Relaxed surfaces of RuZrIn8B10O30 (P-1)

Miller indices refer to the conventional cell with roughly a = 7.6 Å, b = 8.4 Å, c = 9.0 Å, alpha = 81.1°, beta = 100.5°, gamma = 111.6°. A slab's termination, or an adsorbate's site, needn't be the most stable one. Unless it was free, the lattice is the bulk crystal's, which may come from another functional.

A (210) slab with CO added as an adsorbate (30 B, 1 C, 24 In, 91 O, 3 Ru and 3 Zr atoms), relaxed in r2SCAN with the first 50 atoms held:
152
Lattice="9.0104 0 0 -3.9709 20.3879 0 0 0 22.3594" pbc="T T F"
O 4.537 0.91 6.298
O 8.534 1.666 6.309
O 1.919 4.954 6.273
O -0.773 9.029 6.291
O 3.315 9.811 6.266
O 0.731 13.902 6.304
O 3.166 17.222 6.299
O -1.837 17.896 6.281
O 5.977 5.802 6.431
O 5.663 13.199 6.385
O 6.064 10.879 6.929
O 1.408 11.083 6.941
B 7.418 1.815 7.047
O 2.312 2.705 6.971
B 1.551 3.898 7.028
O 4.003 7.025 7
B 2.185 9.907 6.987
B 5.311 12.038 7.017
B -0.398 13.974 7.025
O 3.549 14.964 6.971
O -1.212 15.134 6.996
B 2.777 16.156 7.01
B -2.954 18.08 7.021
O 0.938 19.032 6.979
O -3.703 19.249 6.957
B 0.186 20.225 7.003
In 1.218 0.845 7.144
In 4.497 2.813 7.133
O 6.649 2.971 7.072
B 4.815 5.865 7.064
O -0.356 6.798 7.072
In 1.809 6.809 7.137
B -1.087 7.961 7.051
In 4.983 8.938 7.12
Ru 7.652 4.886 7.185
In -0.755 10.881 7.18
In 2.387 13.015 7.165
Zr 5.681 15.029 7.238
In -0.13 17.153 7.162
In 3.136 19.096 7.196
O 1.736 8.876 7.831
O 4.18 12.062 7.837
O 1.639 16.156 7.829
O -0.964 20.226 7.824
O 6.991 0.736 7.88
O 0.479 3.935 7.909
O 4.33 4.818 7.889
O -0.842 12.932 7.854
O 5.611 17.028 7.859
O 6.812 8.054 7.954
O 7.054 5.29 9.14
O 4.425 9.342 9.137
O 5.763 14.291 9.1
O 0.618 1.162 9.188
O 4.552 2.072 9.156
O 1.961 6.183 9.184
O -0.623 10.224 9.201
O 1.846 13.438 9.166
O -0.732 17.482 9.162
O 3.221 18.415 9.197
B 0.267 0.082 9.934
In 6.321 1.168 9.888
B 3.436 2.157 9.936
In 0.546 3.201 9.888
B 6.661 4.2 9.891
In 3.717 5.217 9.929
B 0.83 6.238 9.941
O 4.825 7.131 9.911
Zr 6.945 7.268 9.93
O 0.052 7.387 9.939
B 4.051 8.281 9.913
In 1.168 9.301 9.928
O 2.201 11.203 9.892
O 6.505 11.464 9.9
B 1.467 12.359 9.931
B 4.626 14.422 9.93
O -0.403 15.254 9.903
O 3.921 15.574 9.906
B -1.158 16.412 9.916
Ru 4.969 17.447 9.919
B 2.085 18.489 9.937
O -2.998 19.318 9.944
In -0.847 19.473 9.901
O 7.398 3.045 9.962
O 2.705 3.313 9.988
B -1.767 10.302 9.966
In 4.357 11.307 9.987
In -1.423 13.34 9.967
In 1.771 15.431 9.954
O 1.33 19.647 9.954
O 3.052 1.075 10.695
O 5.526 4.312 10.658
O 0.458 5.179 10.719
O 2.926 8.344 10.676
O 6.847 9.218 10.705
O 0.349 12.449 10.708
O 4.275 13.346 10.681
O -2.296 16.486 10.652
O 1.659 17.42 10.694
O 8.143 0.212 10.769
O 7.084 6.478 11.909
O 5.729 1.591 12.004
O 0.71 2.464 12.021
O 3.157 5.646 12.028
O 0.529 9.711 11.966
O 4.437 10.58 11.994
O -2.083 13.786 11.973
O 1.89 14.686 12.04
O 4.33 17.882 11.96
O -0.72 18.75 12.027
Zr 4.243 19.869 12.635
In 2.5 1.506 12.692
In 5.642 3.643 12.678
In -0.097 5.581 12.735
In 3.076 7.705 12.72
In 0.404 11.71 12.726
In 3.679 13.685 12.722
In -2.21 15.813 12.657
In 1.054 17.759 12.692
B 5.284 0.55 12.833
B -0.423 2.484 12.838
B 5.976 6.569 12.813
O 0.883 7.493 12.825
O 5.242 7.735 12.797
B 0.072 8.653 12.787
B 3.329 10.62 12.839
O -1.76 11.557 12.783
B 6.49 12.723 12.815
B 3.887 16.841 12.813
B -1.861 18.752 12.843
O 3.48 3.439 12.917
O 7.833 3.643 12.928
B 2.704 4.614 12.871
Ru 6.228 9.668 12.867
O 2.586 11.823 12.885
B 0.737 14.685 12.857
O 4.627 15.667 12.882
O -0.012 15.879 12.884
O 2.126 19.777 12.862
O -2.631 19.945 12.884
O 8.237 1.32 13.465
O -1.073 8.686 13.452
O 4.155 0.621 13.553
O 1.573 4.714 13.591
O 5.656 5.497 13.563
O 2.901 9.563 13.555
O 5.382 12.89 13.557
O 0.353 13.611 13.557
O 2.781 17.046 13.565
O -2.255 17.686 13.552
C 5.766 9.946 14.572
O 5.507 10.103 15.686

A (210) slab with H2O added as an adsorbate (30 B, 2 H, 24 In, 91 O, 3 Ru and 3 Zr atoms), relaxed in r2SCAN with the first 50 atoms held:
153
Lattice="9.0104 0 0 -3.9709 20.3879 0 0 0 22.3594" pbc="T T F"
O 4.537 0.91 6.298
O 8.534 1.666 6.309
O 1.919 4.954 6.273
O -0.773 9.029 6.291
O 3.315 9.811 6.266
O 0.731 13.902 6.304
O 3.166 17.222 6.299
O -1.837 17.896 6.281
O 5.977 5.802 6.431
O 5.663 13.199 6.385
O 6.064 10.879 6.929
O 1.408 11.083 6.941
B 7.418 1.815 7.047
O 2.312 2.705 6.971
B 1.551 3.898 7.028
O 4.003 7.025 7
B 2.185 9.907 6.987
B 5.311 12.038 7.017
B -0.398 13.974 7.025
O 3.549 14.964 6.971
O -1.212 15.134 6.996
B 2.777 16.156 7.01
B -2.954 18.08 7.021
O 0.938 19.032 6.979
O -3.703 19.249 6.957
B 0.186 20.225 7.003
In 1.218 0.845 7.144
In 4.497 2.813 7.133
O 6.649 2.971 7.072
B 4.815 5.865 7.064
O -0.356 6.798 7.072
In 1.809 6.809 7.137
B -1.087 7.961 7.051
In 4.983 8.938 7.12
Ru 7.652 4.886 7.185
In -0.755 10.881 7.18
In 2.387 13.015 7.165
Zr 5.681 15.029 7.238
In -0.13 17.153 7.162
In 3.136 19.096 7.196
O 1.736 8.876 7.831
O 4.18 12.062 7.837
O 1.639 16.156 7.829
O -0.964 20.226 7.824
O 6.991 0.736 7.88
O 0.479 3.935 7.909
O 4.33 4.818 7.889
O -0.842 12.932 7.854
O 5.611 17.028 7.859
O 6.812 8.054 7.954
O 7.057 5.283 9.14
O 4.424 9.337 9.139
O 5.758 14.294 9.103
O 0.624 1.165 9.186
O 4.552 2.07 9.156
O 1.964 6.18 9.185
O -0.612 10.241 9.201
O 1.841 13.443 9.165
O -0.734 17.48 9.163
O 3.218 18.412 9.198
B 0.27 0.085 9.926
In 6.32 1.168 9.888
B 3.436 2.156 9.937
In 0.547 3.205 9.89
B 6.663 4.196 9.893
In 3.721 5.216 9.931
B 0.837 6.238 9.947
O 4.828 7.129 9.921
Zr 6.949 7.261 9.943
B 4.057 8.279 9.922
In 1.173 9.298 9.926
O 2.19 11.209 9.884
O 6.503 11.468 9.897
B 1.458 12.364 9.93
B 4.624 14.426 9.935
O -0.411 15.252 9.908
O 3.918 15.578 9.919
B -1.163 16.412 9.918
Ru 4.965 17.45 9.927
B 2.083 18.488 9.938
O -2.997 19.319 9.938
In -0.847 19.473 9.9
O 7.401 3.041 9.967
O 2.705 3.311 9.99
O 0.063 7.388 9.95
B -1.759 10.314 9.958
In 4.348 11.31 9.964
In -1.429 13.34 9.97
In 1.765 15.431 9.954
O 1.329 19.645 9.955
O 3.055 1.073 10.696
O 5.529 4.308 10.663
O 0.463 5.18 10.728
O 2.932 8.345 10.689
O 6.872 9.213 10.682
O 0.345 12.459 10.714
O 4.274 13.347 10.685
O -2.3 16.488 10.656
O 1.659 17.419 10.695
O 8.145 0.213 10.758
O 7.084 6.472 11.925
O 5.739 1.58 12.011
O 0.71 2.456 12.024
O 3.154 5.636 12.026
O 0.592 9.707 11.979
O 4.4 10.587 11.956
O -2.129 13.792 11.982
O 1.884 14.675 12.037
O 4.327 17.869 11.997
O -0.722 18.745 12.025
Zr 4.247 19.878 12.622
In 2.505 1.504 12.694
In 5.647 3.638 12.683
In -0.095 5.583 12.744
In 3.076 7.701 12.723
Ru 6.24 9.652 12.702
In 0.389 11.701 12.73
In 3.674 13.674 12.715
In -2.211 15.826 12.659
In 1.052 17.753 12.693
B 5.289 0.538 12.835
B -0.42 2.48 12.846
B 5.968 6.563 12.827
O 5.232 7.724 12.808
B 0.083 8.665 12.804
B 3.331 10.624 12.831
O -1.758 11.559 12.769
B 6.489 12.71 12.809
B 3.878 16.821 12.836
B -1.857 18.754 12.846
O 3.482 3.432 12.922
O 7.838 3.639 12.938
B 2.705 4.608 12.873
O 0.893 7.5 12.868
O 2.579 11.815 12.915
B 0.731 14.678 12.855
O 4.627 15.647 12.906
O -0.018 15.872 12.874
O 2.13 19.761 12.862
O -2.628 19.944 12.882
O -1.074 8.738 13.432
O 8.239 1.316 13.476
O 4.159 0.607 13.553
O 1.576 4.709 13.596
O 5.653 5.487 13.578
O 3.005 9.569 13.625
O 5.376 12.829 13.582
O 0.345 13.608 13.559
O 2.76 17.002 13.573
O -2.246 17.691 13.565
H 5.502 11.169 14.541
O 5.588 10.195 14.648
H 4.669 9.868 14.692

A (210) slab with H2O added as an adsorbate (30 B, 2 H, 24 In, 91 O, 3 Ru and 3 Zr atoms), relaxed in r2SCAN with the first 50 atoms held:
153
Lattice="9.0104 0 0 -3.9709 20.3879 0 0 0 22.3594" pbc="T T F"
O 4.537 0.91 6.298
O 8.534 1.666 6.309
O 1.919 4.954 6.273
O -0.773 9.029 6.291
O 3.315 9.811 6.266
O 0.731 13.902 6.304
O 3.166 17.222 6.299
O -1.837 17.896 6.281
O 5.977 5.802 6.431
O 5.663 13.199 6.385
O 6.064 10.879 6.929
O 1.408 11.083 6.941
B 7.418 1.815 7.047
O 2.312 2.705 6.971
B 1.551 3.898 7.028
O 4.003 7.025 7
B 2.185 9.907 6.987
B 5.311 12.038 7.017
B -0.398 13.974 7.025
O 3.549 14.964 6.971
O -1.212 15.134 6.996
B 2.777 16.156 7.01
B -2.954 18.08 7.021
O 0.938 19.032 6.979
O -3.703 19.249 6.957
B 0.186 20.225 7.003
In 1.218 0.845 7.144
In 4.497 2.813 7.133
O 6.649 2.971 7.072
B 4.815 5.865 7.064
O -0.356 6.798 7.072
In 1.809 6.809 7.137
B -1.087 7.961 7.051
In 4.983 8.938 7.12
Ru 7.652 4.886 7.185
In -0.755 10.881 7.18
In 2.387 13.015 7.165
Zr 5.681 15.029 7.238
In -0.13 17.153 7.162
In 3.136 19.096 7.196
O 1.736 8.876 7.831
O 4.18 12.062 7.837
O 1.639 16.156 7.829
O -0.964 20.226 7.824
O 6.991 0.736 7.88
O 0.479 3.935 7.909
O 4.33 4.818 7.889
O -0.842 12.932 7.854
O 5.611 17.028 7.859
O 6.812 8.054 7.954
O 4.535 2.05 9.143
O 7.064 5.288 9.136
O 4.44 9.349 9.141
O 5.763 14.292 9.102
O 0.616 1.172 9.186
O 1.952 6.19 9.196
O -0.618 10.22 9.213
O 1.854 13.448 9.162
O -0.732 17.486 9.16
O 3.217 18.411 9.196
B 0.262 0.092 9.924
In 6.313 1.172 9.879
B 3.42 2.151 9.923
In 0.539 3.227 9.901
B 6.655 4.189 9.87
In 3.709 5.221 9.924
O 4.834 7.144 9.944
B 4.068 8.294 9.927
In 1.196 9.293 9.904
O 2.203 11.211 9.883
O 6.518 11.472 9.918
B 1.474 12.368 9.922
B 4.628 14.424 9.932
O -0.402 15.26 9.904
O 3.922 15.575 9.913
B -1.157 16.419 9.915
Ru 4.966 17.452 9.922
B 2.081 18.49 9.935
O -3.006 19.323 9.937
In -0.854 19.479 9.897
O 7.4 3.04 9.951
O 2.694 3.309 9.967
B 0.836 6.251 9.981
Zr 6.959 7.226 9.977
O 0.072 7.414 9.972
B -1.745 10.319 9.994
In 4.363 11.313 9.973
In -1.423 13.354 9.965
In 1.772 15.439 9.951
O 1.326 19.645 9.952
O 5.502 4.274 10.603
O 3.037 1.073 10.69
O 2.951 8.368 10.704
O 0.356 12.467 10.702
O 4.28 13.346 10.684
O -2.296 16.492 10.651
O 1.658 17.421 10.696
O 8.134 0.214 10.757
O 0.45 5.201 10.764
O 6.898 9.241 10.773
O 7.035 6.434 11.851
O 5.716 1.576 11.99
O 0.677 2.455 12.021
O 3.096 5.642 11.985
O 0.607 9.77 11.959
O 4.46 10.57 11.975
O -2.08 13.815 11.979
O 1.896 14.684 12.04
O 4.324 17.877 11.975
O -0.731 18.748 12.023
In 5.599 3.63 12.63
Zr 4.235 19.88 12.62
In 2.476 1.505 12.682
In 3.244 7.66 12.723
Ru 6.272 9.687 12.722
In 0.432 11.778 12.718
In 3.692 13.686 12.72
In -2.208 15.838 12.656
In 1.056 17.777 12.69
B 5.267 0.545 12.825
B -0.455 2.477 12.84
B 2.667 4.615 12.85
In -0.141 5.596 12.826
O 0.946 7.55 12.848
B 0.268 8.727 12.785
B 3.365 10.601 12.84
O -1.721 11.596 12.789
B 6.509 12.744 12.815
B 3.881 16.837 12.825
B -1.864 18.757 12.845
O 3.421 3.426 12.867
O 7.796 3.623 12.931
O 2.615 11.804 12.896
B 0.755 14.711 12.871
O 4.63 15.665 12.898
O -0.001 15.895 12.885
O 2.113 19.771 12.862
O -2.642 19.942 12.881
O 5.367 7.767 13.008
B 6.145 6.553 13.063
O 4.14 0.619 13.546
O 8.223 1.307 13.478
O 5.432 5.438 13.494
O 1.566 4.742 13.611
O -0.883 8.947 13.559
O 2.985 9.534 13.568
O 5.392 12.873 13.556
O 0.387 13.645 13.599
O 2.77 17.031 13.571
O -2.248 17.695 13.569
H -1.119 8.123 14.07
O 7.413 6.622 14.179
H 7.081 6.189 14.971

A (210) slab with H2O added as an adsorbate (30 B, 2 H, 24 In, 91 O, 3 Ru and 3 Zr atoms), relaxed in r2SCAN with the first 50 atoms held:
153
Lattice="9.0104 0 0 -3.9709 20.3879 0 0 0 22.3594" pbc="T T F"
O 4.537 0.91 6.298
O 8.534 1.666 6.309
O 1.919 4.954 6.273
O -0.773 9.029 6.291
O 3.315 9.811 6.266
O 0.731 13.902 6.304
O 3.166 17.222 6.299
O -1.837 17.896 6.281
O 5.977 5.802 6.431
O 5.663 13.199 6.385
O 6.064 10.879 6.929
O 1.408 11.083 6.941
B 7.418 1.815 7.047
O 2.312 2.705 6.971
B 1.551 3.898 7.028
O 4.003 7.025 7
B 2.185 9.907 6.987
B 5.311 12.038 7.017
B -0.398 13.974 7.025
O 3.549 14.964 6.971
O -1.212 15.134 6.996
B 2.777 16.156 7.01
B -2.954 18.08 7.021
O 0.938 19.032 6.979
O -3.703 19.249 6.957
B 0.186 20.225 7.003
In 1.218 0.845 7.144
In 4.497 2.813 7.133
O 6.649 2.971 7.072
B 4.815 5.865 7.064
O -0.356 6.798 7.072
In 1.809 6.809 7.137
B -1.087 7.961 7.051
In 4.983 8.938 7.12
Ru 7.652 4.886 7.185
In -0.755 10.881 7.18
In 2.387 13.015 7.165
Zr 5.681 15.029 7.238
In -0.13 17.153 7.162
In 3.136 19.096 7.196
O 1.736 8.876 7.831
O 4.18 12.062 7.837
O 1.639 16.156 7.829
O -0.964 20.226 7.824
O 6.991 0.736 7.88
O 0.479 3.935 7.909
O 4.33 4.818 7.889
O -0.842 12.932 7.854
O 5.611 17.028 7.859
O 6.812 8.054 7.954
O 7.048 5.291 9.138
O 4.43 9.347 9.137
O 5.776 14.281 9.101
O 0.562 1.146 9.209
O 4.558 2.072 9.165
O 1.952 6.188 9.186
O -0.636 10.22 9.206
O 1.861 13.465 9.177
O -0.685 17.478 9.169
O 3.211 18.375 9.193
In 6.339 1.148 9.906
B 3.438 2.161 9.939
In 0.529 3.185 9.882
B 6.646 4.204 9.893
In 3.702 5.221 9.928
B 0.821 6.238 9.944
O 4.822 7.136 9.913
Zr 6.94 7.26 9.926
O 0.047 7.391 9.947
B 4.051 8.289 9.915
In 1.168 9.305 9.926
O 2.189 11.216 9.87
O 6.507 11.487 9.909
B 1.472 12.381 9.93
B 4.641 14.424 9.928
O -0.358 15.259 9.943
O 3.942 15.578 9.892
B -1.116 16.416 9.923
Ru 5.013 17.438 9.859
O -3 19.31 9.9
In -0.856 19.479 9.893
O 1.333 19.637 9.944
B 0.227 0.053 9.966
O 7.378 3.048 9.968
O 2.697 3.315 9.988
B -1.771 10.328 9.973
In 4.347 11.323 9.969
In -1.41 13.357 9.972
In 1.801 15.476 9.973
B 2.101 18.488 9.972
O -2.272 16.477 10.631
O 3.039 1.082 10.696
O 5.515 4.341 10.661
O 0.447 5.175 10.717
O 2.925 8.354 10.677
O 6.838 9.237 10.718
O 0.361 12.474 10.719
O 4.284 13.359 10.691
O 8.118 0.14 10.817
O 1.715 17.448 10.803
O 4.523 17.904 11.782
O 7.078 6.483 11.916
O 5.618 1.664 11.983
O 0.649 2.468 12.017
O 3.135 5.652 12.037
O 0.556 9.713 11.967
O 4.418 10.611 11.958
O -2.077 13.812 11.985
O -0.784 18.759 11.966
O 1.95 14.786 12.119
In -2.175 15.839 12.641
In 2.421 1.515 12.667
In 5.597 3.687 12.683
In -0.122 5.572 12.731
In 3.065 7.723 12.721
Ru 6.252 9.659 12.678
In 0.406 11.718 12.733
In 3.698 13.707 12.721
Zr 4.131 19.735 12.745
B 5.211 0.622 12.798
B 8.515 2.449 12.822
B 5.964 6.591 12.814
O 5.237 7.756 12.781
B 0.07 8.667 12.796
B 3.341 10.644 12.832
O -1.751 11.58 12.81
B 6.502 12.742 12.827
B 4.073 17.008 12.765
In 1.07 17.828 12.814
B -1.9 18.781 12.789
O 2.03 19.861 12.787
O 3.435 3.442 12.924
O 7.782 3.622 12.944
B 2.669 4.622 12.876
O 0.87 7.501 12.853
O 2.588 11.844 12.895
B 0.772 14.729 12.9
O 4.629 15.755 12.904
O -2.677 19.953 12.902
O 0.034 15.929 12.956
O 8.157 1.27 13.413
O -1.086 8.746 13.439
O 4.1 0.66 13.581
O 1.539 4.722 13.599
O 5.64 5.53 13.581
O 2.96 9.586 13.578
O 5.389 12.915 13.57
O 0.371 13.636 13.553
O 3.142 17.632 13.567
O -2.231 17.712 13.569
H 0.124 19.558 14.493
O 0.232 18.591 14.722
H -0.671 18.221 14.762

A (210) slab with H2O added as an adsorbate (30 B, 2 H, 24 In, 91 O, 3 Ru and 3 Zr atoms), relaxed in r2SCAN with the first 50 atoms held:
153
Lattice="9.0104 0 0 -3.9709 20.3879 0 0 0 22.3594" pbc="T T F"
O 4.537 0.91 6.298
O 8.534 1.666 6.309
O 1.919 4.954 6.273
O -0.773 9.029 6.291
O 3.315 9.811 6.266
O 0.731 13.902 6.304
O 3.166 17.222 6.299
O -1.837 17.896 6.281
O 5.977 5.802 6.431
O 5.663 13.199 6.385
O 6.064 10.879 6.929
O 1.408 11.083 6.941
B 7.418 1.815 7.047
O 2.312 2.705 6.971
B 1.551 3.898 7.028
O 4.003 7.025 7
B 2.185 9.907 6.987
B 5.311 12.038 7.017
B -0.398 13.974 7.025
O 3.549 14.964 6.971
O -1.212 15.134 6.996
B 2.777 16.156 7.01
B -2.954 18.08 7.021
O 0.938 19.032 6.979
O -3.703 19.249 6.957
B 0.186 20.225 7.003
In 1.218 0.845 7.144
In 4.497 2.813 7.133
O 6.649 2.971 7.072
B 4.815 5.865 7.064
O -0.356 6.798 7.072
In 1.809 6.809 7.137
B -1.087 7.961 7.051
In 4.983 8.938 7.12
Ru 7.652 4.886 7.185
In -0.755 10.881 7.18
In 2.387 13.015 7.165
Zr 5.681 15.029 7.238
In -0.13 17.153 7.162
In 3.136 19.096 7.196
O 1.736 8.876 7.831
O 4.18 12.062 7.837
O 1.639 16.156 7.829
O -0.964 20.226 7.824
O 6.991 0.736 7.88
O 0.479 3.935 7.909
O 4.33 4.818 7.889
O -0.842 12.932 7.854
O 5.611 17.028 7.859
O 6.812 8.054 7.954
O 7.054 5.282 9.142
O 4.429 9.34 9.136
O 5.761 14.297 9.103
O 0.607 1.147 9.201
O 4.58 2.065 9.163
O 1.967 6.184 9.181
O -0.637 10.211 9.202
O 1.835 13.439 9.163
O -0.729 17.484 9.161
O 3.211 18.409 9.192
In 6.356 1.143 9.913
B 3.459 2.154 9.932
In 0.553 3.188 9.881
B 6.663 4.191 9.896
In 3.72 5.216 9.93
B 0.838 6.235 9.939
O 4.832 7.131 9.914
Zr 6.951 7.253 9.925
O 0.059 7.385 9.943
B 4.057 8.281 9.915
In 1.17 9.296 9.926
O 2.184 11.203 9.874
O 6.5 11.473 9.9
B 1.454 12.359 9.925
B 4.62 14.427 9.926
O -0.41 15.258 9.911
In 1.765 15.43 9.945
O 3.912 15.576 9.903
B -1.158 16.421 9.917
Ru 4.962 17.452 9.914
B 2.083 18.487 9.94
O -2.998 19.309 9.943
In -0.86 19.481 9.892
B 0.249 0.07 9.967
O 7.402 3.041 9.972
O 2.719 3.307 9.977
B -1.772 10.318 9.969
In 4.342 11.312 9.968
In -1.428 13.346 9.967
O 1.325 19.642 9.971
O 3.066 1.076 10.695
O 5.528 4.311 10.662
O 0.467 5.175 10.715
O 2.93 8.344 10.677
O 6.844 9.229 10.719
O 0.34 12.451 10.709
O 4.266 13.349 10.673
O -2.294 16.504 10.659
O 1.658 17.412 10.694
O 8.149 0.186 10.811
O 7.089 6.476 11.906
O 4.308 17.885 11.931
O 5.725 1.585 12.036
O 0.716 2.496 12.016
O 3.154 5.653 12.024
O 0.559 9.708 11.967
O 4.41 10.594 11.955
O -2.096 13.785 11.976
O 1.881 14.692 12.043
O -0.723 18.725 12.024
In -2.204 15.816 12.64
In 2.493 1.526 12.679
In 5.642 3.645 12.68
In -0.087 5.593 12.729
In 3.083 7.714 12.721
Ru 6.249 9.64 12.676
In 0.39 11.707 12.729
In 3.671 13.672 12.707
In 1.058 17.759 12.679
B -0.415 2.519 12.828
B 5.976 6.567 12.808
O 5.247 7.732 12.789
B 0.076 8.664 12.796
B 3.337 10.626 12.834
O -1.761 11.556 12.799
B 6.484 12.714 12.817
B 3.882 16.836 12.755
B -1.849 18.787 12.836
Zr 4.219 19.877 12.785
B 5.259 0.551 12.859
O 3.48 3.449 12.919
O 7.835 3.67 12.919
B 2.705 4.625 12.873
O 0.887 7.505 12.857
O 2.575 11.819 12.896
B 0.731 14.687 12.863
O 4.641 15.674 12.865
O -0.022 15.885 12.895
O 2.093 19.771 12.91
O -2.608 19.965 12.856
O -1.084 8.731 13.433
O 8.252 1.363 13.47
O 2.781 17.006 13.548
O 4.123 0.623 13.567
O 1.578 4.729 13.599
O 5.658 5.499 13.566
O 2.968 9.569 13.587
O 5.369 12.876 13.558
O 0.349 13.616 13.565
O -2.243 17.721 13.592
H -3.503 18.259 14.432
O 4.642 18.746 14.662
H 3.957 18.064 14.794

A (210) slab (30 B, 24 In, 90 O, 3 Ru and 3 Zr atoms), relaxed in r2SCAN with the first 50 atoms held:
150
Lattice="9.0104 0 0 -3.9709 20.3879 0 0 0 22.3594" pbc="T T F"
O 4.537 0.91 6.298
O 8.534 1.666 6.309
O 1.919 4.954 6.273
O -0.773 9.029 6.291
O 3.315 9.811 6.266
O 0.731 13.902 6.304
O 3.166 17.222 6.299
O -1.837 17.896 6.281
O 5.977 5.802 6.431
O 5.663 13.199 6.385
O 6.064 10.879 6.929
O 1.408 11.083 6.941
B 7.418 1.815 7.047
O 2.312 2.705 6.971
B 1.551 3.898 7.028
O 4.003 7.025 7
B 2.185 9.907 6.987
B 5.311 12.038 7.017
B -0.398 13.974 7.025
O 3.549 14.964 6.971
O -1.212 15.134 6.996
B 2.777 16.156 7.01
B -2.954 18.08 7.021
O 0.938 19.032 6.979
O -3.703 19.249 6.957
B 0.186 20.225 7.003
In 1.218 0.845 7.144
In 4.497 2.813 7.133
O 6.649 2.971 7.072
B 4.815 5.865 7.064
O -0.356 6.798 7.072
In 1.809 6.809 7.137
B -1.087 7.961 7.051
In 4.983 8.938 7.12
Ru 7.652 4.886 7.185
In -0.755 10.881 7.18
In 2.387 13.015 7.165
Zr 5.681 15.029 7.238
In -0.13 17.153 7.162
In 3.136 19.096 7.196
O 1.736 8.876 7.831
O 4.18 12.062 7.837
O 1.639 16.156 7.829
O -0.964 20.226 7.824
O 6.991 0.736 7.88
O 0.479 3.935 7.909
O 4.33 4.818 7.889
O -0.842 12.932 7.854
O 5.611 17.028 7.859
O 6.812 8.054 7.954
O 7.056 5.285 9.142
O 4.429 9.339 9.137
O 5.762 14.296 9.101
O 0.622 1.162 9.187
O 4.554 2.07 9.155
O 1.964 6.18 9.183
O -0.634 10.21 9.201
O 1.838 13.441 9.163
O -0.733 17.483 9.162
O 3.221 18.415 9.197
B 0.269 0.084 9.932
In 6.322 1.166 9.888
B 3.438 2.156 9.936
In 0.549 3.201 9.889
B 6.663 4.195 9.893
In 3.72 5.218 9.931
B 0.837 6.236 9.943
O 4.834 7.13 9.914
Zr 6.952 7.258 9.929
O 0.06 7.386 9.945
B 4.057 8.28 9.916
In 1.173 9.298 9.928
O 2.187 11.203 9.871
O 6.503 11.474 9.897
B 1.457 12.359 9.924
B 4.624 14.428 9.929
O -0.404 15.256 9.905
O 3.919 15.58 9.906
B -1.159 16.414 9.917
Ru 4.968 17.45 9.922
B 2.085 18.488 9.937
O -2.996 19.319 9.945
In -0.846 19.473 9.901
O 7.401 3.041 9.964
O 2.707 3.312 9.988
B -1.769 10.32 9.967
In 4.345 11.314 9.97
In -1.426 13.348 9.972
In 1.77 15.43 9.954
O 1.33 19.646 9.954
O 3.055 1.074 10.695
O 5.528 4.306 10.659
O 0.465 5.177 10.722
O 2.93 8.337 10.677
O 6.848 9.229 10.718
O 0.342 12.446 10.706
O 4.269 13.351 10.675
O -2.297 16.487 10.654
O 1.659 17.42 10.693
O 8.144 0.212 10.764
O 7.093 6.463 11.905
O 5.733 1.585 12.006
O 0.713 2.456 12.021
O 3.157 5.641 12.029
O 0.563 9.699 11.97
O 4.414 10.582 11.951
O -2.096 13.781 11.98
O 1.89 14.683 12.037
O 4.328 17.875 11.971
O -0.719 18.747 12.027
Zr 4.247 19.867 12.628
In 2.505 1.502 12.693
In 5.647 3.637 12.679
In -0.09 5.578 12.739
In 3.085 7.707 12.722
Ru 6.253 9.631 12.675
In 0.397 11.703 12.728
In 3.676 13.671 12.717
In -2.212 15.809 12.657
In 1.055 17.753 12.691
B 5.288 0.544 12.834
B -0.419 2.478 12.84
B 5.981 6.557 12.808
O 5.25 7.72 12.787
B 0.079 8.652 12.796
B 3.342 10.618 12.832
O -1.755 11.546 12.79
B 6.487 12.703 12.815
B 3.884 16.83 12.821
B -1.858 18.749 12.844
O 3.485 3.434 12.919
O 7.839 3.637 12.93
B 2.708 4.609 12.872
O 0.89 7.492 12.859
O 2.581 11.811 12.891
B 0.739 14.682 12.857
O 4.626 15.657 12.889
O -0.012 15.875 12.882
O 2.13 19.771 12.863
O -2.629 19.941 12.884
O -1.083 8.716 13.43
O 8.24 1.314 13.468
O 4.16 0.616 13.556
O 1.577 4.705 13.594
O 5.667 5.488 13.568
O 2.975 9.562 13.587
O 5.371 12.854 13.553
O 0.358 13.609 13.56
O 2.775 17.03 13.569
O -2.25 17.682 13.554
